Relaxed structures: P-6m2 MoP(0001) on P63/mmc CuAlO2(10-10)

7 cells of MoP(0001) on 2 of CuAlO2(10-10), with [10-10] along [1-210]; the film is strained by +1.3% and −0.1% in the plane and −0.3% along its normal. The learned potential PET-MAD placed the film on the substrate, for up to three pairs of terminations. DFT then relaxed up to 6 Å on each side of the interface, with the rest of the substrate held and the rest of the film rigid, and the same atoms of each slab alone.

The interface (32 Al, 32 Cu, 28 Mo, 64 O and 28 P atoms), relaxed in r2SCAN+rVV10:
184
Lattice="-5.667 0 0 -2.8335 -11.297 0 0 0 44.8" pbc="T T F"
O -5.667 -10.336 6.534
O -2.834 -10.336 6.534
Cu -5.667 -8.478 6.505
Cu -2.833 -8.478 6.505
O -5.669 -6.619 6.535
O -2.836 -6.619 6.535
Al -7.084 -11.094 7.352
Al -4.251 -11.094 7.352
Al -7.085 -5.86 7.351
Al -4.252 -5.86 7.351
O -5.669 -4.701 8.061
O -2.836 -4.701 8.061
O -5.668 -0.954 8.064
O -2.834 -0.954 8.064
Cu -5.669 -2.828 8.162
Cu -2.836 -2.828 8.162
O -7.083 -10.332 9.04
O -4.25 -10.332 9.04
Cu -7.085 -8.475 9.037
Cu -4.251 -8.475 9.037
O -7.085 -6.618 9.04
O -4.251 -6.618 9.04
Al -5.668 -5.627 9.797
Al -2.835 -5.627 9.797
Al -5.667 -0.024 9.799
Al -2.834 -0.024 9.799
O -4.251 -4.673 10.611
O -1.417 -4.673 10.611
Cu -4.249 -2.825 10.603
Cu -1.416 -2.825 10.603
O -4.25 -0.978 10.612
O -1.417 -0.978 10.612
O -5.667 -10.341 11.444
O -2.833 -10.341 11.444
Cu -5.667 -8.473 11.44
Cu -2.833 -8.473 11.44
O -5.668 -6.606 11.443
O -2.834 -6.606 11.443
Al -4.25 -5.649 12.26
Al -1.417 -5.649 12.26
Al -4.25 0 12.26
Al -1.417 0 12.26
O -5.667 -4.686 13.078
O -2.833 -4.686 13.078
Cu -5.667 -2.824 13.078
Cu -2.833 -2.824 13.078
O -5.667 -0.963 13.078
O -2.833 -0.963 13.078
O -7.084 -10.334 13.896
O -4.25 -10.334 13.896
Cu -7.084 -8.473 13.896
Cu -4.25 -8.473 13.896
O -7.084 -6.611 13.896
O -4.25 -6.611 13.896
Al -5.667 -5.649 14.714
Al -2.833 -5.649 14.714
Al -2.834 0 14.714
Al 0 0 14.714
O -4.25 -4.686 15.532
O -1.417 -4.686 15.532
Cu -4.25 -2.824 15.532
Cu -1.417 -2.824 15.532
O -4.25 -0.963 15.532
O -1.417 -0.963 15.532
O -5.667 -10.334 16.35
O -2.833 -10.334 16.35
Cu -5.667 -8.473 16.35
Cu -2.833 -8.473 16.35
O -5.667 -6.611 16.35
O -2.833 -6.611 16.35
Al -4.25 -5.649 17.168
Al -1.417 -5.649 17.168
Al -4.25 0 17.168
Al -1.417 0 17.168
O -5.667 -4.686 17.986
O -2.833 -4.686 17.986
Cu -5.667 -2.824 17.986
Cu -2.833 -2.824 17.986
O -5.667 -0.963 17.986
O -2.833 -0.963 17.986
O -7.084 -10.334 18.804
O -4.25 -10.334 18.804
Cu -7.084 -8.473 18.804
Cu -4.25 -8.473 18.804
O -7.084 -6.611 18.804
O -4.25 -6.611 18.804
Al -5.667 -5.649 19.622
Al -2.833 -5.649 19.622
Al -2.834 0 19.622
Al 0 0 19.622
O -4.246 -4.678 20.472
O -1.414 -4.678 20.466
Cu -4.246 -2.825 20.47
Cu -1.413 -2.825 20.472
O -4.249 -0.973 20.464
O -1.414 -0.971 20.47
O -5.667 -10.33 21.231
O -2.827 -10.33 21.233
Cu -5.664 -8.473 21.165
Cu -2.829 -8.474 21.165
O -5.663 -6.616 21.232
O -2.825 -6.618 21.233
Al -7.078 -11.243 22.071
Al -4.246 -11.239 22.072
Al -7.075 -5.71 22.075
Al -4.242 -5.707 22.075
O -2.803 -4.761 22.989
O -5.67 -4.737 22.983
O -5.644 -0.901 22.985
O -2.838 -0.912 22.973
Cu -5.649 -2.818 23.087
Cu -2.778 -2.835 23.087
O -7.07 -10.127 23.639
O -4.252 -10.122 23.586
O -7.059 -6.831 23.637
O -4.25 -6.831 23.589
Al -5.658 -11.037 24.436
Al -2.817 -10.982 24.439
Al -2.812 -5.996 24.442
Al -5.647 -5.911 24.439
Cu -4.496 -8.48 24.814
Cu -7.201 -8.493 25.056
O -4.204 -5.213 25.345
O -1.386 -0.423 25.346
Cu -1.159 -2.394 25.439
Cu -3.559 -3.295 25.482
O -7.029 -5.468 25.638
O -4.214 -0.243 25.615
Mo -7.155 -10.097 27.215
Mo -3.808 -8.506 27.232
Mo -7.147 -6.916 27.22
Mo -1.467 -3.979 27.258
Mo -4.297 -1.736 27.25
Mo -4.087 -5.292 27.357
Mo -1.239 -0.427 27.36
P -5.92 -8.509 28.584
P -3.27 -3.548 28.684
P -6.096 -2.176 28.68
P -3.193 -10.148 28.831
P -3.195 -6.863 28.827
P -5.968 -5.347 28.773
P -3.143 -0.378 28.758
Mo -6.952 -10.093 30.365
Mo -4.138 -8.509 30.383
Mo -6.953 -6.927 30.366
Mo -4.145 -5.248 30.416
Mo -1.326 -3.704 30.359
Mo -4.156 -2.013 30.36
Mo -1.312 -0.473 30.411
P -3.179 -10.124 31.958
P -6.015 -8.508 31.958
P -3.179 -6.893 31.958
P -6.027 -5.288 31.959
P -3.196 -3.641 31.95
P -6.027 -2.076 31.951
P -3.194 -0.43 31.957
Mo -6.974 -10.122 33.544
Mo -4.141 -8.508 33.544
Mo -6.974 -6.894 33.544
Mo -4.141 -5.28 33.544
Mo -1.307 -3.667 33.544
Mo -4.141 -2.053 33.544
Mo -1.307 -0.439 33.544
P -3.192 -10.122 35.131
P -6.026 -8.508 35.131
P -3.192 -6.895 35.131
P -6.026 -5.281 35.131
P -3.192 -3.667 35.131
P -6.026 -2.053 35.131
P -3.192 -0.439 35.131
Mo -6.974 -10.124 36.716
Mo -4.14 -8.511 36.716
Mo -6.974 -6.897 36.716
Mo -4.14 -5.283 36.716
Mo -1.307 -3.669 36.716
Mo -4.14 -2.055 36.716
Mo -1.307 -0.441 36.716
P -3.188 -10.124 38.293
P -6.021 -8.51 38.293
P -3.188 -6.896 38.293
P -6.021 -5.283 38.293
P -3.188 -3.669 38.293
P -6.021 -2.055 38.293
P -3.188 -0.441 38.293

The strained slab of P-6m2 MoP(0001) alone (28 Mo and 28 P atoms), relaxed in r2SCAN+rVV10:
56
Lattice="-5.667 0 0 -2.8335 -11.297 0 0 0 25.6" pbc="T T F"
Mo -6.92 -10.134 7.328
Mo -4.086 -8.52 7.328
Mo -6.92 -6.906 7.328
Mo -4.086 -5.292 7.328
Mo -1.253 -3.678 7.328
Mo -4.086 -2.065 7.328
Mo -1.253 -0.451 7.328
P -3.127 -10.134 8.71
P -5.961 -8.52 8.71
P -3.127 -6.906 8.71
P -5.961 -5.292 8.71
P -3.127 -3.678 8.71
P -5.961 -2.064 8.71
P -3.127 -0.45 8.71
Mo -6.915 -10.134 10.387
Mo -4.082 -8.52 10.387
Mo -6.915 -6.906 10.387
Mo -4.082 -5.292 10.387
Mo -1.248 -3.678 10.387
Mo -4.082 -2.064 10.387
Mo -1.248 -0.451 10.387
P -3.132 -10.132 11.959
P -5.965 -8.518 11.959
P -3.132 -6.904 11.959
P -5.965 -5.29 11.959
P -3.132 -3.677 11.959
P -5.965 -2.063 11.959
P -3.132 -0.449 11.959
Mo -6.917 -10.134 13.554
Mo -4.084 -8.52 13.554
Mo -6.917 -6.906 13.554
Mo -4.084 -5.292 13.554
Mo -1.25 -3.678 13.554
Mo -4.084 -2.064 13.554
Mo -1.25 -0.45 13.554
P -3.135 -10.134 15.142
P -5.969 -8.52 15.142
P -3.135 -6.906 15.142
P -5.969 -5.292 15.142
P -3.135 -3.678 15.142
P -5.969 -2.065 15.142
P -3.135 -0.451 15.142
Mo -6.917 -10.136 16.727
Mo -4.084 -8.522 16.727
Mo -6.917 -6.908 16.727
Mo -4.084 -5.294 16.727
Mo -1.25 -3.68 16.727
Mo -4.084 -2.067 16.727
Mo -1.25 -0.453 16.727
P -3.131 -10.136 18.303
P -5.965 -8.522 18.303
P -3.131 -6.908 18.303
P -5.965 -5.294 18.303
P -3.131 -3.68 18.303
P -5.965 -2.066 18.303
P -3.131 -0.453 18.303
